Relaxed surfaces of Ti4GeSi3 (P21/m)

Miller indices refer to the conventional cell with roughly a = 5.0 Å, b = 3.6 Å, c = 13.0 Å, beta = 90.1°. A slab's termination, or an adsorbate's site, needn't be the most stable one. Unless it was free, the lattice is the bulk crystal's, which may come from another functional.

A (014) slab (10 Ge, 30 Si and 40 Ti atoms), relaxed in PBEsol:
80
Lattice="4.9911 0 0 -0.0133 19.5241 0 0 0 25.1995" pbc="T T F"
Ge 4.213 2.78 7.197
Si 3.243 7.65 7.271
Si 4.184 12.56 7.281
Si 3.255 17.407 7.257
Ti 3.106 0.374 7.64
Ti 4.383 5.291 7.667
Ti 3.128 10.14 7.679
Ti 4.379 15.045 7.67
Ge 0.693 10.731 7.798
Si 0.695 0.975 7.885
Si 1.823 5.86 7.917
Si 1.819 15.634 7.918
Ti 1.82 3.287 8.088
Ti 0.636 8.151 8.056
Ti 1.813 13.076 8.086
Ti 0.658 17.927 8.08
Ge 4.292 0.059 9.821
Si 3.146 4.925 9.787
Si 4.3 9.825 9.82
Si 3.15 14.679 9.787
Ti 4.35 2.647 9.922
Ti 3.18 7.48 9.904
Ti 4.335 12.386 9.924
Ti 3.137 17.233 9.886
Ti 1.851 0.632 10.403
Ti 0.599 5.47 10.352
Ti 1.872 10.406 10.4
Ti 0.612 15.255 10.38
Si 1.759 3.171 10.579
Ge 0.787 8.041 10.579
Si 1.745 12.939 10.584
Si 0.775 17.805 10.582
Si 3.217 2.22 12.211
Si 4.215 7.113 12.234
Si 3.219 11.974 12.209
Ge 4.204 16.874 12.234
Ti 3.167 4.769 12.337
Ti 3.128 14.519 12.329
Ti 4.342 9.67 12.374
Ti 4.351 19.456 12.4
Ti 0.627 2.779 12.8
Ti 0.636 12.565 12.826
Ti 1.85 7.716 12.87
Ti 1.811 17.466 12.863
Si 1.774 0.49 12.989
Ge 0.774 5.361 12.966
Si 1.759 10.261 12.991
Si 0.763 15.121 12.966
Si 4.203 4.429 14.617
Si 3.233 9.296 14.616
Ge 4.191 14.194 14.621
Si 3.219 19.063 14.621
Ti 3.14 2.078 14.797
Ti 4.366 6.98 14.82
Ti 3.106 11.829 14.799
Ti 4.379 16.765 14.848
Ti 0.641 0.063 15.278
Ti 1.841 5.002 15.313
Ti 0.642 9.849 15.276
Ti 1.798 14.754 15.296
Ge 0.699 2.651 15.378
Si 1.828 7.556 15.412
Si 0.678 12.41 15.379
Si 1.832 17.31 15.413
Ti 4.32 4.307 17.119
Ti 3.165 9.159 17.113
Ti 4.341 14.084 17.144
Ti 3.158 18.947 17.111
Si 4.296 1.735 17.314
Si 3.159 6.601 17.282
Si 3.154 16.374 17.283
Ge 4.285 11.503 17.402
Ti 0.599 7.19 17.53
Ti 1.85 12.095 17.521
Ti 0.594 16.944 17.533
Ti 1.885 2.336 17.56
Si 1.723 4.828 17.943
Si 0.793 9.674 17.918
Si 1.735 14.584 17.928
Ge 0.765 19.455 18.003

A (100) slab (6 Ge, 18 Si and 24 Ti atoms), relaxed in PBEsol:
48
Lattice="3.6373 0 0 0 13.0195 0 0 0 28.4121" pbc="T T F"
Ge 2.728 9.923 7.359
Si 2.728 3.442 7.455
Ti 0.909 11.643 7.535
Ti 0.909 5.124 7.562
Si 2.728 0.252 8.338
Si 2.728 6.767 8.346
Ti 0.909 2.1 8.577
Ti 0.909 8.62 8.619
Ti 2.728 4.449 9.889
Si 0.909 6.237 9.937
Ti 2.728 10.917 9.871
Si 0.909 12.72 9.915
Ti 2.728 1.089 11.039
Ge 0.909 2.938 10.964
Ti 2.728 7.65 11.025
Si 0.909 9.463 10.968
Ti 0.909 11.914 12.34
Ti 0.909 5.363 12.362
Si 2.728 3.554 12.497
Ge 2.728 10.073 12.488
Si 2.728 0.294 13.477
Ti 0.909 2.079 13.537
Si 2.728 6.79 13.466
Ti 0.909 8.575 13.557
Ti 2.728 4.45 14.855
Si 0.909 6.234 14.946
Ti 2.728 10.946 14.876
Si 0.909 12.731 14.935
Ge 0.909 2.952 15.924
Si 0.909 9.471 15.915
Ti 2.728 7.661 16.05
Ti 2.728 1.111 16.072
Si 2.728 3.561 17.445
Ti 0.909 5.375 17.387
Ge 2.728 10.087 17.449
Ti 0.909 11.936 17.373
Si 2.728 0.305 18.497
Ti 0.909 2.108 18.541
Si 2.728 6.788 18.475
Ti 0.909 8.575 18.523
Ti 2.728 4.405 19.793
Ti 2.728 10.925 19.835
Si 0.909 6.258 20.066
Si 0.909 12.772 20.074
Ti 2.728 1.381 20.877
Ti 2.728 7.9 20.85
Si 0.909 9.582 20.957
Ge 0.909 3.101 21.053

A (012) slab (8 Ge, 24 Si and 32 Ti atoms), relaxed in PBEsol:
64
Lattice="4.9911 0 0 -0.0133 14.914 0 0 0 26.9215" pbc="T T F"
Ti 4.461 1.149 7.648
Si 1.965 1.947 7.693
Ti 4.442 8.615 7.658
Si 1.939 9.445 7.717
Si 4.189 6.187 7.943
Ge 4.225 13.583 7.864
Ti 1.832 6.982 8.575
Ti 1.839 14.394 8.584
Ti 3.156 3.986 8.992
Ti 3.126 11.442 8.987
Ge 0.721 4.688 9.07
Si 0.716 12.147 9.124
Si 3.171 1.559 9.692
Si 3.163 9.018 9.706
Ti 0.61 2.269 10.004
Ti 0.608 9.751 10.042
Ti 4.336 6.894 10.535
Ti 4.344 14.367 10.522
Si 1.766 0.165 10.98
Si 1.747 7.633 10.992
Si 4.268 4.441 11.2
Ge 4.252 11.898 11.218
Ti 1.862 5.181 11.611
Ti 1.825 12.626 11.622
Ti 3.168 2.271 12.114
Ti 3.126 9.719 12.128
Ge 0.764 3.01 12.494
Si 0.75 10.472 12.515
Si 3.223 7.26 12.827
Si 3.208 14.722 12.821
Ti 0.633 0.529 13.212
Ti 0.641 8.019 13.239
Ti 4.336 5.121 13.682
Ti 4.345 12.611 13.71
Si 1.755 5.88 14.095
Si 1.757 13.332 14.101
Si 4.228 2.668 14.407
Ge 4.214 10.129 14.428
Ti 1.852 3.421 14.793
Ti 1.81 10.869 14.807
Ti 3.153 0.514 15.3
Ti 3.116 7.958 15.311
Ge 0.726 1.242 15.703
Si 0.71 8.699 15.721
Si 3.231 5.507 15.93
Si 3.212 12.975 15.941
Ti 0.642 6.246 16.386
Ti 0.621 13.687 16.4
Ti 4.369 3.389 16.88
Ti 4.368 10.871 16.917
Si 1.814 4.122 17.215
Si 1.807 11.581 17.23
Si 4.261 0.993 17.798
Ti 1.852 1.698 17.935
Ge 4.256 8.452 17.851
Ti 1.822 9.154 17.93
Ti 3.146 6.158 18.346
Ti 3.125 13.659 18.338
Si 0.789 6.953 18.979
Ge 0.74 14.47 19.057
Si 3.039 3.695 19.204
Si 3.013 11.193 19.229
Ti 0.536 4.525 19.264
Ti 0.516 11.991 19.274

A (011) slab (6 Ge, 18 Si and 24 Ti atoms), relaxed in PBEsol:
48
Lattice="4.9911 0 0 -0.0133 13.518 0 0 0 25.0447" pbc="T T F"
Si 4.312 5.284 7.321
Ti 1.844 5.865 7.767
Si 1.968 1.011 8.012
Ti 4.464 0.241 8.148
Si 3.087 8.145 8.112
Ge 0.678 3.769 8.622
Ti 0.602 8.955 8.609
Ti 3.147 3.268 8.826
Ge 4.286 11.337 8.818
Ti 1.867 12.304 9.385
Ti 4.384 6.406 9.648
Si 1.807 7.183 9.861
Si 3.162 1.053 10.056
Ti 0.603 1.779 10.236
Ti 3.125 9.487 10.376
Si 0.746 10.383 10.63
Si 4.291 4.169 10.86
Ti 1.863 4.959 11.054
Ti 4.331 12.669 11.279
Si 1.734 13.491 11.614
Si 3.229 7.291 11.755
Ti 0.653 8.128 11.924
Ti 3.169 2.28 12.251
Ge 0.769 3.095 12.483
Ge 4.209 10.423 12.561
Ti 1.809 11.238 12.794
Ti 4.324 5.39 13.121
Si 1.749 6.227 13.289
Si 3.244 0.027 13.431
Ti 0.647 0.849 13.766
Ti 3.115 8.559 13.99
Si 0.687 9.349 14.184
Si 4.231 3.135 14.415
Ti 1.853 4.031 14.669
Ti 4.375 11.739 14.809
Si 1.816 12.465 14.989
Si 3.171 6.335 15.184
Ti 0.594 7.112 15.396
Ti 3.11 1.214 15.66
Ge 0.691 2.181 16.227
Ti 1.831 10.25 16.218
Ti 4.376 4.563 16.435
Ge 4.3 9.749 16.423
Si 1.891 5.373 16.932
Ti 0.514 13.277 16.897
Si 3.01 12.507 17.033
Ti 3.134 7.653 17.278
Si 0.666 8.234 17.724
